Relaxed point defects in CoH2SO5 (C2/c)

Each is one defect in a periodic cell, named by the atoms that it adds and removes. Nearby atoms may have rearranged, and its site needn't be the most stable one. Unless it was free, the lattice is the bulk crystal's, which may come from another functional.

One O vacancy (Co12H24O59S12), relaxed in r2SCAN+U:
107
Lattice="-6.8973 7.7039 0.0085 3.2954 7.7039 -6.6774 2.9888 7.7039 -20.0237" pbc="T T T"
O 2.094 18.383 -25.082
O 5.456 14.5 -25.027
H 1.406 19.011 -24.776
H 4.716 15.077 -24.717
O 3.069 15.518 -24.406
O -0.366 19.411 -24.426
Co -0.53 21.158 -23.357
O 4.453 13.031 -22.734
O 1.04 16.956 -22.74
S 3.804 12.247 -21.678
S 0.39 16.125 -21.719
H 3.082 15.709 -21.419
H -0.328 19.503 -21.389
O 1.414 15.241 -21.093
O -2.064 19.088 -21.008
O 3.191 13.135 -20.686
O -0.233 16.978 -20.692
Co 1.256 13.473 -20.012
Co -2.149 17.325 -20.037
O -0.696 13.925 -19.433
O 1.161 11.694 -19.044
O -2.366 15.628 -18.955
H -0.406 11.194 -18.715
H -3.993 15.077 -18.631
S 2.273 10.768 -18.505
O 2.17 14.537 -18.37
S -1.301 14.735 -18.371
O -1.328 18.364 -18.35
H 1.449 15.129 -18.059
H -2.106 18.913 -18.037
O -0.25 15.585 -17.75
O 3.234 11.693 -17.739
O 1.583 9.894 -17.489
O -1.924 13.877 -17.358
Co -0.309 9.629 -16.738
Co 3.068 13.444 -16.723
O 1.154 13.134 -16.028
O -2.3 16.937 -16.035
O -0.501 11.395 -15.678
O 2.928 7.517 -15.636
H 1.277 7.996 -15.326
H -2.156 11.837 -15.336
O 0.535 8.576 -15.034
S 0.531 12.256 -15.03
O -2.909 12.396 -15.025
S -2.924 16.09 -15.009
H 3.23 11.856 -14.73
H -0.212 15.702 -14.713
O 1.581 11.382 -14.427
O -1.872 15.226 -14.399
O 3.346 9.222 -13.986
O -0.11 13.062 -13.981
Co 1.421 9.625 -13.36
Co -2.025 13.46 -13.344
O -0.503 10.004 -12.716
O -3.943 13.854 -12.701
O 1.283 7.859 -12.303
O -2.188 11.698 -12.293
H -0.374 7.395 -11.999
H -3.905 11.263 -11.97
S 2.33 6.996 -11.682
O 2.323 10.689 -11.692
S -1.135 10.837 -11.682
O -1.123 14.528 -11.692
H 1.58 11.263 -11.389
H -1.863 15.107 -11.391
O -0.092 11.702 -11.059
O -3.516 15.568 -11.063
O -1.758 9.986 -10.658
O 1.708 6.164 -10.645
Co -3.68 9.633 -10.002
Co -0.232 13.486 -10.022
O 1.314 9.233 -9.399
O -2.15 13.114 -9.371
O -0.352 7.524 -8.968
O -3.819 11.402 -8.966
H 1.414 4.147 -8.659
H -2.031 7.992 -8.649
O 0.679 4.726 -8.351
S 0.685 8.402 -8.363
O -2.767 8.572 -8.343
S -2.773 12.266 -8.346
H 3.393 7.999 -8.053
H -0.087 11.877 -8.043
O 1.741 7.559 -7.719
O -1.728 11.399 -7.73
O 0.058 9.257 -7.344
O -3.399 13.106 -7.315
Co 1.576 5.768 -6.689
Co -1.859 9.625 -6.673
O -0.346 6.129 -6.048
O -3.783 9.978 -6.02
O 1.443 3.991 -5.646
O -2.005 7.847 -5.632
H -0.235 3.56 -5.326
H -3.677 7.397 -5.321
S -0.97 6.969 -5.016
S -4.406 10.841 -5.006
O -1.609 6.121 -3.999
O -5.039 10.019 -3.961
Co -0.067 1.93 -3.362
O -3.664 7.576 -2.317
O -0.238 3.663 -2.24
H -1.904 4.163 -1.971
H -5.305 8.037 -1.959
O -2.641 4.745 -1.676
O -6.058 8.594 -1.639
